Relaxed crystal structures

KTmO2 (R-3m), relaxed in r2SCAN:
{"group": "R-3m", "cell": {"a": 3.387, "c": 18.518}, "sites": [["K", "3a", 0, 0, 0], ["Tm", "3b", 0, 0, 0.5], ["O", "6c", 0, 0, 0.2279]]}

InAlO2 (R-3m), no spin, relaxed in r2SCAN:
{"group": "R-3m", "cell": {"a": 3.23, "c": 17.987}, "sites": [["Al", "3a", 0, 0, 0], ["In", "3b", 0, 0, 0.5], ["O", "6c", 0, 0, 0.1051]]}

AgGaO2 (R-3m), relaxed in r2SCANh:
{"group": "R-3m", "cell": {"a": 2.977, "c": 18.568}, "sites": [["Ag", "3a", 0, 0, 0], ["Ga", "3b", 0, 0, 0.5], ["O", "6c", 0, 0, 0.1129]]}
